Relaxed structures from a DFT study of interstitial O in amorphous In-Ga-Zn oxide (In:Ga:Zn = 1:1:4)

They can include metastable forms and reference structures, such as a clean host or a free molecule. Learned potentials proposed many of the starting structures, and made any amorphous part.

A periodic cell (Ga12In12O85Zn48), relaxed in r2SCAN:
157
Lattice="12.551 0 0 0 12.551 0 0 0 12.551" pbc="T T T"
Zn 12.02 2.82 0.037
O 6.987 9.277 0.035
O 0.635 8.78 0.143
O 0.68 4.262 0.52
O 10.475 6.202 0.492
In 0.125 6.745 0.521
O 8.696 12.009 0.543
In 7.04 5.965 0.602
Zn 2.321 3.245 0.658
Zn 4.014 5.729 0.736
Zn 1.876 10.139 0.69
O 5.629 11.948 0.663
Zn 3.794 0.007 0.761
O 10.283 2.85 0.765
O 0.112 11.412 0.803
O 5.585 2.385 0.957
Zn 9.349 1.248 1.255
O 2.784 1.54 1.434
O 9.976 9.748 1.422
Zn 1.144 0.402 1.531
O 7.992 4.389 1.561
Zn 9.973 4.617 1.618
Zn 9.916 7.798 1.677
O 0.529 5.083 1.769
O 5.395 6.485 1.817
Zn 11.964 9.817 1.753
O 3.326 4.342 1.868
O 8.082 7.296 1.937
O 2.72 11.306 1.92
Ga 6.955 2.989 2.09
Zn 6.884 8.875 2.053
Ga 9.095 11.152 2.179
O 11.86 7.83 2.253
Zn 6.438 12.418 2.406
O 7.785 1.375 2.484
In 4.183 2.508 2.711
O 10.021 0.024 2.897
O 7.456 10.716 2.944
Zn 2.164 4.943 3.25
O 4.888 0.554 3.3
O 0.845 0.599 3.477
O 5.874 3.443 3.532
O 10.165 5.145 3.524
Zn 8.423 6.261 3.629
O 5.732 8.481 3.578
Ga 5.379 6.631 3.667
O 12.526 10.55 3.698
In 2.006 11.194 3.836
Zn 11.671 12.4 3.858
In 11.6 6.811 4.021
Zn 8.863 0.909 4.322
O 2.839 3.184 4.261
O 9.681 7.618 4.296
O 0.92 5.863 4.441
O 3.719 6.172 4.448
Zn 4.431 9.384 4.5
O 6.837 5.991 4.635
O 2.592 9.303 4.609
Zn 1.829 1.66 4.777
Zn 7.124 10.568 4.932
Zn 9.736 3.896 4.974
Ga 4.725 0.175 5.065
O 8.426 2.53 5.233
Zn 6.498 2.847 5.24
Zn 2.189 7.471 5.205
O 2.887 12.494 5.288
O 11.61 3.273 5.362
Ga 12.185 9.9 5.411
O 5.228 10.954 5.361
O 10.854 0.466 5.549
Zn 3.823 4.442 5.467
O 12.524 8.103 5.522
O 10.358 10.134 5.462
O 8.154 12.091 5.588
Ga 9.295 8.668 5.703
In 0.407 4.619 6.04
O 5.67 1.312 6.105
O 7.536 9.053 6.082
Ga 11.781 1.745 6.407
Zn 7.068 5.387 6.455
Zn 9.825 11.665 6.527
O 1.058 1.491 6.619
O 5.447 4.167 6.565
O 8.985 4.679 6.721
O 0.442 10.946 6.726
O 2.279 4.187 6.764
Zn 7.215 0.519 6.986
Zn 1.903 12.215 7.019
O 2.183 7.326 7.229
O 9.667 7.915 7.306
Zn 4.711 10.676 7.269
Zn 0.215 7.687 7.429
O 5.018 8.772 7.4
O 11.991 5.799 7.483
Zn 10.009 6.073 7.506
Ga 6.785 8.243 7.597
Zn 9.259 3.031 7.817
O 11.132 2.339 8.027
Zn 1.961 2.654 8.073
Zn 2.266 5.64 8.091
O 7.021 6.472 8.083
O 6.114 11.838 8.084
Ga 4.791 3.741 8.26
O 3.302 11.669 8.278
O 8.366 1.295 8.354
O 3.818 2.213 8.417
O 10.208 11.083 8.36
Zn 3.663 8.023 8.5
Zn 12.236 10.823 8.506
O 11.972 8.824 8.751
Zn 4.683 0.558 8.918
In 9.809 9.038 9.014
O 3.871 5.198 9.082
O 7.513 9.141 9.126
O 1.228 4.518 9.335
O 1.088 1.558 9.473
Zn 8.13 5.559 9.522
O 10.036 6.302 9.528
Ga 6.709 10.82 9.474
Zn 9.409 12.534 9.469
O 8.832 3.775 9.627
O 6.069 3.854 9.606
Ga 11.839 1.911 9.676
Zn 7.392 2.337 9.743
In 11.871 5.245 9.695
O 2.418 8.744 9.805
Zn 5.444 5.763 10.158
In 2.988 10.785 10.249
O 0.638 10.93 10.249
O 5.021 7.62 10.266
O 5.176 10.628 10.41
O 10.945 0.542 10.514
O 5.753 1.208 10.459
O 8.037 11.537 10.531
In 0.41 8.768 10.597
O 11.437 3.411 10.735
Zn 2.516 4.901 10.723
Zn 6.766 8.233 10.881
Ga 2.07 1.47 11.028
O 12.422 6.768 10.996
O 9.927 8.968 11.072
O 7.801 6.575 11.26
O 3.066 0.002 11.395
O 3.067 3.048 11.375
Zn 9.533 3.111 11.352
Zn 9.835 7.011 11.39
Zn 3.413 7.896 11.383
In 5.253 2.984 11.542
Zn 12.25 12.087 11.594
O 7.968 2.096 11.729
In 7.028 0.274 11.932
O 5.428 5.032 12.014
O 2.611 6.288 12.074
Zn 8.831 10.201 12.09
O 3.434 9.664 12.199
O 0.638 1.348 12.258
Zn 5.279 10.208 12.338

A periodic cell (Ga12In12O85Zn48), relaxed in HSE06:
157
Lattice="12.551 0 0 0 12.551 0 0 0 12.551" pbc="T T T"
Zn 12.027 2.836 0.033
O 6.957 9.258 0.037
O 0.616 8.78 0.14
O 0.694 4.267 0.527
O 10.45 6.227 0.493
In 0.06 6.779 0.529
O 8.658 11.972 0.537
In 7.033 5.965 0.615
Zn 2.321 3.24 0.668
Zn 4.015 5.718 0.746
Zn 1.864 10.144 0.675
O 5.616 11.944 0.652
Zn 3.782 0.001 0.756
O 10.295 2.878 0.761
O 0.118 11.408 0.8
O 5.575 2.394 0.936
Zn 9.254 1.281 1.118
O 2.789 1.538 1.435
O 9.961 9.756 1.438
Zn 1.143 0.402 1.53
O 7.981 4.374 1.521
Zn 9.958 4.625 1.631
O 0.545 5.115 1.705
Zn 9.896 7.811 1.685
O 5.398 6.476 1.824
Zn 11.941 9.832 1.759
O 3.318 4.336 1.875
O 2.713 11.299 1.921
O 8.073 7.291 1.956
Ga 6.941 2.987 2.072
Zn 6.878 8.873 2.068
Ga 9.086 11.173 2.178
O 11.838 7.839 2.269
O 7.77 1.372 2.444
Zn 6.431 12.415 2.39
In 4.182 2.508 2.703
O 10.01 0.03 2.888
O 7.455 10.719 2.949
O 4.89 0.563 3.292
Zn 2.176 4.952 3.266
O 0.842 0.595 3.469
O 5.867 3.437 3.511
O 10.163 5.155 3.531
O 5.706 8.47 3.572
Zn 8.421 6.279 3.655
Ga 5.372 6.625 3.67
O 12.523 10.556 3.71
In 1.994 11.192 3.821
Zn 11.659 12.411 3.847
In 11.599 6.817 4.024
Zn 8.853 0.914 4.284
O 2.852 3.173 4.259
O 0.899 5.857 4.442
O 3.711 6.162 4.446
O 9.694 7.598 4.353
Zn 4.431 9.402 4.499
O 6.827 5.99 4.641
O 2.59 9.311 4.589
Zn 1.831 1.65 4.766
Zn 7.14 10.58 4.944
Ga 4.725 0.174 5.048
Zn 9.752 3.895 4.989
O 8.424 2.541 5.175
Zn 6.499 2.838 5.216
Zn 2.18 7.484 5.208
O 2.89 12.476 5.266
O 11.629 3.28 5.381
Ga 12.193 9.9 5.416
O 5.236 10.961 5.357
Zn 3.825 4.43 5.473
O 12.528 8.104 5.523
O 10.371 10.119 5.497
O 10.889 0.466 5.559
O 8.168 12.106 5.589
Ga 9.309 8.662 5.741
In 0.401 4.639 6.05
O 5.674 1.305 6.082
O 7.548 9.052 6.085
Ga 11.8 1.749 6.412
Zn 7.073 5.381 6.46
Zn 9.844 11.677 6.516
O 1.072 1.479 6.614
O 5.454 4.157 6.571
O 8.995 4.666 6.745
O 0.454 10.922 6.741
O 2.261 4.178 6.754
Zn 7.218 0.528 6.981
Zn 1.913 12.192 6.997
O 2.187 7.319 7.233
Zn 4.724 10.687 7.268
Zn 0.216 7.693 7.434
O 9.655 7.919 7.353
O 5.031 8.784 7.402
O 11.998 5.805 7.492
Zn 10.014 6.075 7.529
Ga 6.79 8.243 7.595
Zn 9.276 3.033 7.862
O 11.143 2.329 8.029
Zn 1.99 2.63 8.052
Zn 2.275 5.624 8.081
O 7.035 6.478 8.076
O 6.116 11.852 8.088
Ga 4.813 3.749 8.271
O 3.306 11.67 8.278
O 8.36 1.302 8.364
O 3.845 2.22 8.424
O 10.211 11.092 8.364
Zn 3.674 8.019 8.489
Zn 12.238 10.809 8.516
O 11.969 8.816 8.778
Zn 4.69 0.558 8.934
In 9.807 9.078 9.021
O 3.883 5.202 9.07
O 7.506 9.149 9.118
O 1.23 4.541 9.339
O 1.101 1.574 9.473
Zn 8.117 5.54 9.529
O 10.042 6.233 9.55
Ga 6.705 10.818 9.463
Zn 9.412 12.541 9.481
O 6.069 3.855 9.631
Ga 11.855 1.915 9.675
O 8.806 3.751 9.668
In 11.891 5.251 9.711
Zn 7.399 2.323 9.785
O 2.428 8.759 9.79
Zn 5.417 5.765 10.193
In 2.986 10.794 10.24
O 5.029 7.629 10.251
O 0.655 10.914 10.255
O 5.174 10.661 10.403
O 10.973 0.536 10.498
O 5.77 1.235 10.482
O 8.026 11.533 10.517
In 0.444 8.755 10.595
O 11.456 3.413 10.722
Zn 2.514 4.909 10.723
Zn 6.779 8.224 10.869
Ga 2.066 1.475 11.03
O 12.434 6.772 11.006
O 9.866 8.952 11.061
O 7.776 6.555 11.268
O 3.067 0.011 11.377
O 3.057 3.051 11.378
Zn 9.555 3.13 11.364
Zn 9.806 7 11.374
Zn 3.425 7.913 11.367
In 5.213 2.993 11.543
Zn 12.269 12.085 11.588
O 8.086 1.972 11.78
In 7.004 0.236 11.914
O 5.433 5.021 12.029
O 2.663 6.297 12.05
Zn 8.8 10.185 12.103
O 3.418 9.682 12.177
O 0.643 1.356 12.258
Zn 5.269 10.207 12.323

A periodic cell (Ga12In12O85Zn48, charge -1, net moment 1 μB), relaxed in r2SCAN:
157
Lattice="12.551 0 0 0 12.551 0 0 0 12.551" pbc="T T T"
O 0.719 4.405 0.108
O 6.97 9.272 0.058
O 0.632 8.75 0.15
O 10.502 6.181 0.501
O 8.652 11.974 0.525
In 7.027 5.957 0.615
In 0.194 6.645 0.563
O 10.331 2.858 0.704
Zn 1.847 10.129 0.691
O 5.589 11.946 0.664
Zn 3.752 0.022 0.753
Zn 2.143 3.298 0.781
Zn 3.995 5.739 0.79
O 0.09 11.403 0.794
O 5.571 2.352 0.905
Zn 9.273 1.275 1.074
O 2.727 1.571 1.436
O 9.948 9.746 1.412
Zn 1.096 0.408 1.524
O 7.995 4.346 1.482
Zn 9.978 4.585 1.59
Zn 9.93 7.786 1.676
Zn 11.947 9.799 1.722
O 5.403 6.496 1.838
O 3.318 4.33 1.888
O 8.096 7.283 1.944
O 2.697 11.313 1.91
Ga 6.945 2.961 2.032
Zn 6.896 8.864 2.069
O 0.607 5.429 2.234
O 11.83 7.872 2.246
Ga 9.088 11.165 2.168
O 7.785 1.355 2.421
Zn 6.429 12.409 2.389
In 4.173 2.511 2.691
O 10.02 0.026 2.868
O 7.451 10.715 2.943
O 4.875 0.547 3.281
Zn 2.237 5.032 3.333
O 0.837 0.603 3.475
O 5.889 3.423 3.481
O 10.177 5.089 3.489
Zn 8.476 6.236 3.623
O 5.753 8.473 3.608
Ga 5.405 6.618 3.686
O 12.534 10.553 3.692
In 2.002 11.189 3.826
Zn 11.662 12.386 3.826
In 11.69 6.729 3.948
Zn 8.866 0.893 4.267
O 2.876 3.175 4.293
O 9.755 7.531 4.329
O 3.752 6.152 4.467
Zn 4.429 9.36 4.512
O 6.88 5.972 4.609
O 2.593 9.302 4.627
O 0.98 5.898 4.653
Zn 1.836 1.66 4.763
Zn 7.135 10.553 4.932
Ga 4.727 0.154 5.046
Zn 9.765 3.861 4.955
O 8.436 2.508 5.179
Zn 6.511 2.824 5.193
Zn 2.14 7.509 5.297
O 2.889 12.478 5.277
O 11.647 3.26 5.351
Ga 12.169 9.899 5.396
O 10.339 10.139 5.405
O 5.233 10.937 5.362
O 10.861 0.44 5.53
Zn 3.827 4.432 5.512
O 12.501 8.114 5.526
O 8.152 12.093 5.572
Ga 9.34 8.635 5.68
O 5.673 1.295 6.077
In 0.406 4.589 6.14
O 7.576 9.032 6.065
Ga 11.793 1.718 6.375
Zn 7.114 5.37 6.42
O 5.526 4.13 6.499
Zn 9.82 11.647 6.508
O 1.069 1.466 6.612
O 9.016 4.637 6.706
O 0.419 10.937 6.732
O 2.289 4.154 6.83
Zn 7.221 0.523 6.97
Zn 1.896 12.179 6.999
O 2.132 7.3 7.28
O 9.757 7.931 7.294
Zn 4.703 10.657 7.276
Zn 0.171 7.68 7.432
O 5.028 8.758 7.417
O 11.951 5.778 7.534
Zn 9.952 6.073 7.514
Ga 6.798 8.238 7.573
Zn 9.256 3.018 7.835
O 11.122 2.303 7.987
O 7.126 6.482 8.017
Zn 2.031 2.588 8.057
O 6.114 11.838 8.07
Ga 4.848 3.855 8.214
Zn 2.263 5.612 8.191
O 10.193 11.063 8.342
O 3.316 11.706 8.264
O 8.337 1.306 8.366
O 3.897 2.302 8.433
Zn 3.728 7.851 8.514
Zn 12.226 10.806 8.522
O 4.104 5.515 8.715
O 11.977 8.815 8.793
Zn 4.71 0.6 8.88
In 9.812 9.018 9.027
O 7.512 9.129 9.115
O 1.246 4.572 9.427
O 1.111 1.581 9.469
Zn 8.069 5.567 9.545
O 9.993 6.315 9.541
Ga 6.706 10.805 9.454
Zn 9.391 12.524 9.453
Ga 11.848 1.879 9.626
O 8.768 3.776 9.631
O 6.023 3.899 9.659
In 11.835 5.266 9.684
Zn 7.359 2.351 9.784
O 2.476 8.743 9.787
Zn 5.304 5.767 10.245
In 2.997 10.807 10.234
O 0.669 10.917 10.245
O 5.057 7.652 10.346
O 10.975 0.488 10.442
O 5.186 10.685 10.421
O 5.757 1.25 10.458
O 8.024 11.531 10.51
O 11.39 3.396 10.619
In 0.48 8.733 10.603
Zn 6.818 8.226 10.901
O 12.456 6.747 11.002
Ga 2.042 1.506 11.069
Zn 1.997 4.926 11.134
O 9.866 8.943 11.08
Zn 9.54 3.125 11.323
O 7.805 6.556 11.29
O 3.065 0.04 11.383
O 2.989 3.09 11.426
Zn 9.843 6.993 11.419
Zn 3.431 7.947 11.402
In 5.109 3 11.529
Zn 12.259 12.078 11.578
O 8.099 1.962 11.758
In 6.972 0.242 11.906
O 5.38 5.032 12.06
Zn 8.82 10.194 12.103
O 0.579 1.339 12.248
O 2.604 6.42 12.197
O 3.417 9.725 12.191
Zn 5.274 10.2 12.338
Zn 12.064 2.945 12.488

A periodic cell (Ga12In12O85Zn48, charge -1, net moment 1 μB), relaxed in HSE06:
157
Lattice="12.551 0 0 0 12.551 0 0 0 12.551" pbc="T T T"
O 0.726 4.406 0.104
O 6.948 9.259 0.056
O 0.617 8.733 0.151
O 10.506 6.187 0.483
In 0.177 6.64 0.545
O 8.639 11.962 0.526
In 7.026 5.948 0.616
O 5.591 11.948 0.649
Zn 3.749 0.014 0.749
O 10.335 2.869 0.7
Zn 1.84 10.13 0.678
Zn 2.15 3.297 0.774
Zn 4.003 5.723 0.786
O 0.1 11.387 0.798
O 5.577 2.352 0.89
Zn 9.26 1.281 1.048
O 2.736 1.569 1.43
O 9.94 9.744 1.421
Zn 1.105 0.403 1.523
O 7.991 4.336 1.457
Zn 9.972 4.592 1.596
Zn 9.93 7.78 1.649
Zn 11.934 9.789 1.722
O 5.415 6.482 1.833
O 3.327 4.317 1.882
O 8.101 7.275 1.944
O 2.692 11.306 1.913
Ga 6.944 2.957 2.018
Zn 6.894 8.852 2.074
O 0.667 5.449 2.202
Ga 9.082 11.168 2.165
O 11.819 7.853 2.257
O 7.783 1.353 2.401
Zn 6.429 12.408 2.374
In 4.177 2.507 2.678
O 10.016 0.018 2.87
O 7.452 10.714 2.946
O 4.878 0.55 3.271
Zn 2.282 5.046 3.346
O 0.838 0.6 3.469
O 5.889 3.412 3.461
O 10.183 5.116 3.491
Zn 8.473 6.259 3.635
O 5.728 8.457 3.592
Ga 5.403 6.606 3.678
O 12.532 10.556 3.713
In 1.993 11.186 3.816
Zn 11.661 12.394 3.826
In 11.663 6.774 3.982
Zn 8.863 0.9 4.256
O 2.893 3.164 4.285
O 9.747 7.523 4.398
O 3.754 6.131 4.455
Zn 4.433 9.369 4.511
O 0.946 5.92 4.627
O 6.873 5.972 4.61
O 2.593 9.308 4.607
Zn 1.842 1.655 4.755
Zn 7.144 10.568 4.942
Ga 4.724 0.152 5.029
Zn 9.78 3.877 4.965
O 8.442 2.528 5.136
Zn 6.516 2.819 5.172
Zn 2.102 7.534 5.302
O 2.889 12.463 5.259
O 11.661 3.278 5.371
Ga 12.172 9.916 5.418
O 10.346 10.134 5.444
O 5.235 10.941 5.359
O 10.889 0.451 5.536
Zn 3.838 4.416 5.514
O 12.497 8.132 5.549
O 8.163 12.106 5.577
Ga 9.338 8.645 5.728
O 5.677 1.288 6.049
In 0.406 4.624 6.124
O 7.574 9.04 6.075
Ga 11.81 1.731 6.379
Zn 7.117 5.372 6.425
O 5.537 4.12 6.504
Zn 9.836 11.671 6.506
O 1.081 1.468 6.608
O 9.025 4.639 6.719
O 2.271 4.158 6.808
O 0.425 10.936 6.756
Zn 7.211 0.523 6.97
Zn 1.904 12.18 6.988
O 2.129 7.302 7.284
O 9.728 7.941 7.345
Zn 4.71 10.667 7.278
O 5.034 8.768 7.424
O 11.961 5.784 7.536
Zn 9.962 6.081 7.535
Zn 0.172 7.687 7.456
Ga 6.799 8.244 7.583
Zn 9.269 3.021 7.859
O 11.126 2.285 7.99
O 7.13 6.49 8.019
Zn 2.034 2.596 8.058
O 6.108 11.847 8.078
Ga 4.858 3.849 8.215
Zn 2.275 5.602 8.175
O 3.311 11.702 8.269
O 8.331 1.307 8.365
O 3.902 2.302 8.416
O 10.191 11.078 8.352
Zn 3.731 7.86 8.511
Zn 12.226 10.803 8.541
O 4.109 5.503 8.705
O 11.965 8.819 8.82
Zn 4.696 0.598 8.899
In 9.804 9.066 9.037
O 7.503 9.145 9.117
O 1.252 4.575 9.417
O 1.113 1.585 9.476
Zn 8.066 5.554 9.548
Ga 6.694 10.812 9.457
Zn 9.386 12.535 9.47
Ga 11.853 1.875 9.628
O 8.751 3.761 9.645
O 10.007 6.251 9.557
O 6.014 3.888 9.666
In 11.855 5.256 9.686
Zn 7.355 2.341 9.791
O 2.471 8.751 9.785
In 2.99 10.805 10.232
Zn 5.277 5.759 10.253
O 5.053 7.648 10.336
O 0.676 10.902 10.261
O 10.987 0.485 10.441
O 5.171 10.682 10.409
O 5.754 1.255 10.475
O 8.007 11.536 10.513
O 11.394 3.392 10.605
In 0.494 8.724 10.608
Zn 6.814 8.215 10.892
O 12.482 6.74 10.988
Ga 2.04 1.504 11.073
Zn 1.987 4.921 11.137
O 9.825 8.933 11.073
Zn 9.543 3.132 11.327
O 7.792 6.545 11.294
O 3.054 0.033 11.374
O 2.996 3.078 11.421
Zn 9.825 6.982 11.396
Zn 3.432 7.954 11.394
In 5.102 3.001 11.53
Zn 12.273 12.077 11.582
O 8.129 1.924 11.758
In 6.969 0.243 11.905
O 5.39 5.021 12.059
Zn 8.788 10.182 12.114
O 2.632 6.415 12.18
O 3.407 9.73 12.181
O 0.583 1.339 12.253
Zn 5.267 10.208 12.324
Zn 12.067 2.952 12.475

A periodic cell (Ga12In12O85Zn48, charge -1, net moment 1 μB), relaxed in HSE06:
157
Lattice="12.551 0 0 0 12.551 0 0 0 12.551" pbc="T T T"
O 7.004 9.228 0.102
O 0.559 8.824 0.17
O 0.775 4.549 0.293
O 10.605 6.178 0.463
In 0.266 6.691 0.631
O 8.63 11.964 0.571
O 10.34 2.898 0.719
In 6.966 5.974 0.652
O 5.556 11.924 0.692
O 5.551 2.417 0.862
Zn 2.134 3.23 0.865
Zn 3.812 5.856 0.936
O 12.268 11.664 0.934
Zn 3.61 12.313 0.892
Zn 9.302 1.268 1.076
Zn 2.328 9.065 1.187
O 7.974 4.347 1.397
O 9.97 9.731 1.431
Zn 0.967 0.446 1.538
O 2.714 1.457 1.489
Zn 12.007 9.859 1.549
Zn 9.932 4.62 1.594
O 2.191 7.059 1.627
Zn 9.965 7.784 1.622
O 5.389 6.43 1.888
O 8.133 7.264 1.942
O 2.653 10.885 1.918
Ga 6.945 2.96 1.991
O 3.17 4.34 2.028
Zn 6.966 8.879 2.136
Ga 9.14 11.166 2.193
O 11.846 7.785 2.257
O 7.77 1.355 2.366
Zn 6.452 12.373 2.401
In 4.177 2.475 2.683
O 10.003 0.04 2.93
O 7.511 10.704 2.992
Zn 2.401 5.767 3.14
O 4.867 0.472 3.253
O 5.905 3.415 3.429
O 0.865 0.559 3.508
O 10.198 5.152 3.492
Zn 8.486 6.274 3.643
O 5.753 8.467 3.612
Ga 5.447 6.624 3.726
O 12.525 10.534 3.783
In 1.988 11.137 3.811
Zn 11.668 12.371 3.842
In 11.592 6.89 4.06
Zn 8.867 0.906 4.297
O 0.89 5.936 4.426
O 9.692 7.582 4.436
O 3.221 2.8 4.487
O 3.81 6.154 4.517
O 6.911 5.973 4.631
Zn 4.476 9.365 4.598
O 2.629 9.283 4.659
Zn 1.88 1.562 4.82
Ga 4.694 0.171 5.03
Zn 9.789 3.881 4.969
Zn 7.168 10.591 4.996
O 8.432 2.555 5.106
Zn 6.49 2.813 5.153
O 2.887 12.342 5.312
O 11.665 3.279 5.366
Zn 3.831 4.358 5.422
Zn 2.002 7.619 5.361
O 5.267 10.964 5.39
Ga 12.164 9.955 5.491
O 10.341 10.151 5.526
O 10.921 0.454 5.579
O 12.489 8.149 5.603
O 8.186 12.122 5.635
Ga 9.322 8.672 5.808
In 0.425 4.67 6.006
O 5.686 1.277 6.056
O 7.571 9.053 6.151
Ga 11.828 1.753 6.411
Zn 7.146 5.358 6.44
O 5.574 4.125 6.489
Zn 9.856 11.707 6.574
O 1.087 1.457 6.663
O 2.25 4.175 6.725
O 9.051 4.628 6.742
O 0.427 10.905 6.859
Zn 7.201 0.533 7.003
Zn 1.896 12.168 7.047
O 2.038 7.278 7.302
Zn 4.705 10.71 7.295
O 9.859 7.952 7.379
O 5.013 8.788 7.363
O 11.973 5.77 7.501
Zn 0.072 7.692 7.524
Zn 9.959 6.074 7.571
Ga 6.761 8.253 7.649
Zn 9.284 3.02 7.898
O 11.144 2.308 8.026
O 7.228 6.51 8.014
Zn 1.993 2.64 8.093
Zn 2.261 5.548 8.147
O 6.094 11.871 8.129
Ga 4.859 3.88 8.173
Zn 3.667 7.85 8.338
O 3.318 11.727 8.329
O 8.323 1.323 8.398
O 3.877 2.361 8.44
O 10.202 11.098 8.425
O 4.12 5.57 8.582
Zn 12.227 10.823 8.641
Zn 4.68 0.648 8.883
O 11.979 8.81 8.951
In 9.809 9.089 9.075
O 7.535 9.203 9.111
O 1.252 4.431 9.34
Zn 9.365 0.013 9.535
O 1.122 1.531 9.518
Ga 6.674 10.836 9.509
Zn 8.058 5.548 9.566
O 10.082 6.254 9.61
Ga 11.877 1.9 9.67
O 8.741 3.769 9.675
O 5.964 3.92 9.688
In 11.92 5.284 9.678
Zn 7.338 2.351 9.831
O 2.57 8.794 9.758
O 5.332 7.661 10.139
Zn 5.226 5.773 10.199
In 3 10.832 10.303
O 0.69 10.924 10.334
O 10.98 0.525 10.473
O 5.721 1.277 10.492
O 5.16 10.667 10.476
O 11.425 3.442 10.64
O 7.976 11.569 10.57
In 0.623 8.736 10.654
Zn 6.994 8.229 10.916
O 0.372 6.631 10.986
Ga 2.016 1.449 11.134
Zn 1.884 4.813 11.123
O 9.694 8.878 11.101
Zn 3.759 7.988 11.16
Zn 9.556 3.131 11.348
O 7.808 6.47 11.344
Zn 9.78 6.938 11.44
O 2.927 3.045 11.497
In 5.018 3.016 11.511
O 3.016 12.532 11.49
O 3.246 6.134 11.598
Zn 12.222 12.093 11.646
O 8.14 1.909 11.751
In 6.92 0.279 11.969
O 5.254 5.085 12.068
Zn 8.791 10.217 12.159
O 0.566 1.468 12.305
O 3.54 9.483 12.285
Zn 5.329 10.172 12.385
Zn 12.083 3.103 12.516

A periodic cell (Ga12In12O85Zn48, charge -2), relaxed in r2SCAN:
157
Lattice="12.551 0 0 0 12.551 0 0 0 12.551" pbc="T T T"
O 7.012 9.219 0.071
O 0.562 8.864 0.176
O 0.772 4.55 0.309
O 10.58 6.156 0.461
In 7.01 5.924 0.644
In 0.28 6.706 0.624
O 8.653 11.96 0.564
O 10.361 2.861 0.733
O 5.556 11.888 0.704
Zn 2.163 3.258 0.846
Zn 3.885 5.802 0.816
O 5.596 2.281 0.903
O 12.248 11.686 0.949
Zn 3.618 12.312 0.877
Zn 9.35 1.238 1.118
Zn 2.319 9.085 1.209
O 9.981 9.721 1.429
Zn 0.989 0.433 1.538
O 2.711 1.465 1.48
O 8.022 4.331 1.506
Zn 9.977 4.599 1.597
O 2.19 7.109 1.639
Zn 9.968 7.773 1.603
Zn 12.018 9.866 1.57
O 5.388 6.48 1.848
O 8.136 7.26 1.925
O 2.63 10.919 1.913
Ga 6.97 2.928 2.018
O 3.222 4.356 2.007
Zn 6.947 8.857 2.098
O 11.845 7.79 2.248
Ga 9.143 11.146 2.192
O 7.795 1.318 2.404
Zn 6.443 12.36 2.412
In 4.183 2.463 2.684
O 10.017 0.026 2.927
O 7.504 10.69 2.978
Zn 2.445 5.807 3.091
O 4.86 0.452 3.271
O 5.91 3.407 3.441
O 0.872 0.563 3.52
O 10.232 5.139 3.499
Zn 8.506 6.243 3.609
O 5.777 8.482 3.623
Ga 5.454 6.632 3.689
O 12.533 10.525 3.762
In 2.008 11.139 3.834
Zn 11.678 12.364 3.843
In 11.613 6.884 4.061
Zn 8.864 0.899 4.288
O 0.935 5.934 4.413
O 9.688 7.598 4.375
O 3.22 2.809 4.492
O 3.822 6.173 4.514
O 6.921 5.966 4.592
Zn 4.489 9.341 4.636
O 2.641 9.276 4.679
Zn 1.879 1.575 4.829
Zn 9.789 3.876 4.966
Zn 7.162 10.582 4.972
Ga 4.702 0.169 5.057
O 8.431 2.547 5.11
Zn 6.491 2.824 5.173
O 11.664 3.262 5.343
O 2.891 12.358 5.34
Zn 3.821 4.376 5.419
Zn 2.05 7.586 5.369
O 5.272 10.959 5.408
Ga 12.169 9.95 5.482
O 10.341 10.16 5.49
O 10.907 0.449 5.575
O 12.513 8.147 5.597
O 8.181 12.115 5.619
Ga 9.322 8.671 5.767
In 0.423 4.668 6
O 5.691 1.287 6.081
O 7.57 9.06 6.134
Ga 11.826 1.748 6.409
Zn 7.145 5.362 6.401
O 5.559 4.15 6.472
Zn 9.846 11.693 6.575
O 1.092 1.471 6.671
O 2.264 4.186 6.732
O 9.035 4.617 6.721
O 0.416 10.94 6.838
Zn 7.22 0.532 7.003
Zn 1.892 12.189 7.073
O 2.072 7.287 7.318
O 9.86 7.941 7.33
O 5.006 8.777 7.35
Zn 4.7 10.699 7.313
O 11.935 5.772 7.47
Zn 0.087 7.666 7.513
Zn 9.849 6.068 7.631
Ga 6.763 8.247 7.624
Zn 9.293 3.038 7.895
O 11.152 2.324 8.025
O 7.231 6.503 7.977
Zn 2.014 2.668 8.101
O 6.11 11.867 8.121
Ga 4.9 3.913 8.19
Zn 2.254 5.564 8.164
O 3.329 11.75 8.328
O 8.35 1.322 8.386
O 10.183 11.074 8.413
O 3.903 2.388 8.459
Zn 3.729 7.832 8.451
Zn 12.208 10.843 8.622
O 4.106 5.55 8.652
Zn 4.698 0.663 8.868
O 11.989 8.833 8.891
In 9.818 9.01 9.079
O 7.518 9.165 9.126
O 1.232 4.439 9.342
O 1.142 1.54 9.504
Ga 6.691 10.827 9.508
Zn 9.377 12.547 9.52
O 6.085 3.956 9.629
Zn 7.719 5.415 9.61
O 10.089 6.348 9.585
Ga 11.891 1.91 9.67
O 8.793 3.802 9.672
In 11.88 5.298 9.658
O 2.515 8.834 9.747
Zn 7.374 2.347 9.818
O 5.181 7.652 10.157
In 2.991 10.842 10.312
O 0.649 10.964 10.327
Zn 4.895 5.753 10.449
O 10.97 0.541 10.47
O 5.746 1.268 10.474
O 5.17 10.674 10.469
O 7.994 11.564 10.57
O 11.435 3.444 10.656
In 0.556 8.762 10.652
Zn 6.868 8.185 10.892
O 0.271 6.664 10.99
Ga 2.042 1.479 11.126
Zn 1.856 4.887 11.118
O 9.802 8.895 11.128
Zn 3.57 7.987 11.242
Zn 9.575 3.117 11.347
O 7.797 6.493 11.302
Zn 9.756 6.919 11.421
O 3.046 0.008 11.485
In 5.088 2.979 11.549
O 2.964 3.066 11.496
O 3.174 6.163 11.588
Zn 12.21 12.112 11.655
O 8.124 1.944 11.751
In 6.931 0.278 11.993
O 5.467 4.932 12.136
Zn 8.809 10.202 12.13
O 0.573 1.454 12.281
O 3.505 9.562 12.282
Zn 5.328 10.146 12.369
Zn 12.105 3.093 12.528
